Relaxed structures from a DFT study of CH3CH(CH3)NH adsorbed on Si-terminated CoSi2(111)

They can include metastable forms and reference structures, such as a clean host or a free molecule. Learned potentials proposed many of the starting structures, and made any amorphous part.

A slab (C3Co36H8NSi72), relaxed in rev-vdW-DF2 with the first 54 atoms held:
120
Lattice="11.3475 0 0 -5.6737 9.8272 0 0 0 27.5" pbc="T T F"
Si 0 2.184 6
Si 3.783 2.184 6
Si 7.565 2.184 6
Si -1.891 5.46 6
Si 1.891 5.46 6
Si 5.674 5.46 6
Si -3.782 8.735 6
Si 0 8.735 6
Si 3.783 8.735 6
Co 1.891 1.092 6.772
Co 5.674 1.092 6.772
Co 9.456 1.092 6.772
Co 0 4.368 6.772
Co 3.783 4.368 6.772
Co 7.565 4.368 6.772
Co -1.891 7.643 6.772
Co 1.891 7.643 6.772
Co 5.674 7.643 6.772
Si 0 0 7.544
Si 3.783 0 7.544
Si 7.565 0 7.544
Si -1.891 3.276 7.544
Si 1.891 3.276 7.544
Si 5.674 3.276 7.544
Si -3.783 6.552 7.544
Si 0 6.552 7.544
Si 3.783 6.552 7.544
Si 1.891 1.092 9.088
Si 5.674 1.092 9.088
Si 9.456 1.092 9.088
Si 0 4.368 9.088
Si 3.783 4.368 9.088
Si 7.565 4.368 9.088
Si -1.891 7.643 9.088
Si 1.891 7.643 9.088
Si 5.674 7.643 9.088
Co 0 0 9.861
Co 3.783 0 9.861
Co 7.565 0 9.861
Co -1.891 3.276 9.861
Co 1.891 3.276 9.861
Co 5.674 3.276 9.861
Co -3.783 6.552 9.861
Co 0 6.552 9.861
Co 3.783 6.552 9.861
Si 0 2.184 10.633
Si 3.783 2.184 10.633
Si 7.565 2.184 10.633
Si -1.891 5.46 10.633
Si 1.891 5.46 10.633
Si 5.674 5.46 10.633
Si -3.782 8.735 10.633
Si 0 8.735 10.633
Si 3.783 8.735 10.633
Si -1.865 3.274 12.196
Si 1.919 3.254 12.188
Si 5.704 3.258 12.189
Si -3.747 6.538 12.195
Si 0.025 6.535 12.183
Si 3.813 6.538 12.186
Si -5.629 9.805 12.193
Si -1.86 9.805 12.192
Si 1.907 9.805 12.194
Co 0.024 2.165 12.927
Co 3.811 2.166 12.932
Co 7.588 2.167 12.94
Co 1.918 5.441 12.924
Co 5.701 5.445 12.93
Co 3.815 8.726 12.925
Co -1.864 5.464 12.967
Co -3.739 8.714 12.956
Co 0.01 8.71 12.96
Si 1.914 1.08 13.709
Si 5.693 1.076 13.719
Si 9.477 1.081 13.707
Si 0.024 4.356 13.699
Si 3.811 4.351 13.695
Si 7.587 4.358 13.711
Si 1.915 7.628 13.683
Si 5.699 7.631 13.705
Si -1.872 7.633 13.799
Si 0.014 2.182 15.237
Si 3.8 2.178 15.241
Si 1.958 5.419 15.219
Si 5.686 5.446 15.239
Si 3.805 8.726 15.234
Si 7.576 2.171 15.258
Si -1.86 5.47 15.283
Si -3.739 8.717 15.275
Si 0.014 8.703 15.266
Co 1.888 1.088 16.012
Co 5.689 1.063 16.03
Co 9.473 1.082 16.013
Co 3.817 4.346 16.006
Co 0.026 4.368 15.998
Co 7.589 4.359 16.014
Co 1.917 7.619 15.971
Co 5.687 7.645 16.006
Co -1.884 7.653 16.209
Si 11.344 0 16.693
Si 3.763 0.088 16.689
Si -1.868 3.261 16.67
Si 1.904 3.273 16.686
Si 5.694 3.262 16.705
Si 0.123 6.485 16.703
Si 3.798 6.542 16.68
Si 7.502 6.52 16.662
Si 1.92 9.807 16.667
N -0.888 7.229 17.988
H -0.456 8.096 18.339
H -2.001 5.61 18.688
C -1.48 6.478 19.128
H -3.27 7.724 19.194
H 0.325 5.319 19.5
C -2.48 7.359 19.867
C -0.368 5.975 20.047
H -1.972 8.234 20.307
H 0.206 6.819 20.465
H -2.955 6.796 20.683
H -0.794 5.405 20.886

A slab (C3Co36H8NSi72), relaxed in rev-vdW-DF2 with the first 54 atoms held:
120
Lattice="11.3475 0 0 -5.6737 9.8272 0 0 0 27.5" pbc="T T F"
Si 0 2.184 6
Si 3.783 2.184 6
Si 7.565 2.184 6
Si -1.891 5.46 6
Si 1.891 5.46 6
Si 5.674 5.46 6
Si -3.782 8.735 6
Si 0 8.735 6
Si 3.783 8.735 6
Co 1.891 1.092 6.772
Co 5.674 1.092 6.772
Co 9.456 1.092 6.772
Co 0 4.368 6.772
Co 3.783 4.368 6.772
Co 7.565 4.368 6.772
Co -1.891 7.643 6.772
Co 1.891 7.643 6.772
Co 5.674 7.643 6.772
Si 0 0 7.544
Si 3.783 0 7.544
Si 7.565 0 7.544
Si -1.891 3.276 7.544
Si 1.891 3.276 7.544
Si 5.674 3.276 7.544
Si -3.783 6.552 7.544
Si 0 6.552 7.544
Si 3.783 6.552 7.544
Si 1.891 1.092 9.088
Si 5.674 1.092 9.088
Si 9.456 1.092 9.088
Si 0 4.368 9.088
Si 3.783 4.368 9.088
Si 7.565 4.368 9.088
Si -1.891 7.643 9.088
Si 1.891 7.643 9.088
Si 5.674 7.643 9.088
Co 0 0 9.861
Co 3.783 0 9.861
Co 7.565 0 9.861
Co -1.891 3.276 9.861
Co 1.891 3.276 9.861
Co 5.674 3.276 9.861
Co -3.783 6.552 9.861
Co 0 6.552 9.861
Co 3.783 6.552 9.861
Si 0 2.184 10.633
Si 3.783 2.184 10.633
Si 7.565 2.184 10.633
Si -1.891 5.46 10.633
Si 1.891 5.46 10.633
Si 5.674 5.46 10.633
Si -3.782 8.735 10.633
Si 0 8.735 10.633
Si 3.783 8.735 10.633
Si -1.862 3.275 12.193
Si 1.917 3.258 12.186
Si 5.703 3.259 12.188
Si -3.749 6.536 12.191
Si 0.027 6.54 12.183
Si 3.814 6.539 12.187
Si -5.632 9.8 12.194
Si -1.862 9.802 12.194
Si 1.902 9.805 12.197
Co 0.025 2.162 12.926
Co 3.806 2.167 12.928
Co 7.592 2.175 12.936
Co 1.92 5.448 12.925
Co 5.702 5.444 12.931
Co 3.807 8.724 12.927
Co -1.864 5.467 12.958
Co -3.741 8.706 12.96
Co 0.007 8.706 12.974
Si 1.915 1.075 13.707
Si 5.693 1.078 13.701
Si 9.476 1.081 13.702
Si 0.026 4.357 13.683
Si 3.809 4.352 13.694
Si 7.59 4.361 13.716
Si 1.911 7.629 13.709
Si 5.692 7.63 13.707
Si -1.873 7.632 13.807
Si 0.024 2.171 15.235
Si 3.799 2.182 15.238
Si 1.956 5.426 15.22
Si 5.683 5.447 15.237
Si 3.785 8.723 15.236
Si 7.584 2.189 15.252
Si -1.848 5.465 15.257
Si -3.745 8.708 15.279
Si -0.002 8.699 15.299
Co 1.901 1.077 16.009
Co 5.693 1.083 15.996
Co 9.477 1.085 16.006
Co 0.037 4.362 15.97
Co 3.817 4.351 16.005
Co 7.601 4.375 16.027
Co 1.899 7.621 16.014
Co 5.668 7.652 16.008
Co -1.899 7.624 16.232
Si 7.591 0.001 16.647
Si -0.001 0.005 16.691
Si 3.783 0.06 16.662
Si -1.859 3.26 16.663
Si 1.909 3.267 16.681
Si 5.698 3.267 16.7
Si 3.79 6.541 16.689
Si 7.464 6.526 16.677
Si 0.121 6.482 16.753
N -1.13 6.81 18.011
H -1.66 5.932 18.116
H -0.307 9.393 18.854
H 0.972 8.197 19.187
H -2.808 8.686 19.214
C -1.051 7.415 19.378
C -0.031 8.533 19.485
H -3.166 7.027 19.759
C -2.44 7.851 19.833
H -0.717 6.586 20.032
H 0.014 8.884 20.526
H -2.407 8.184 20.881
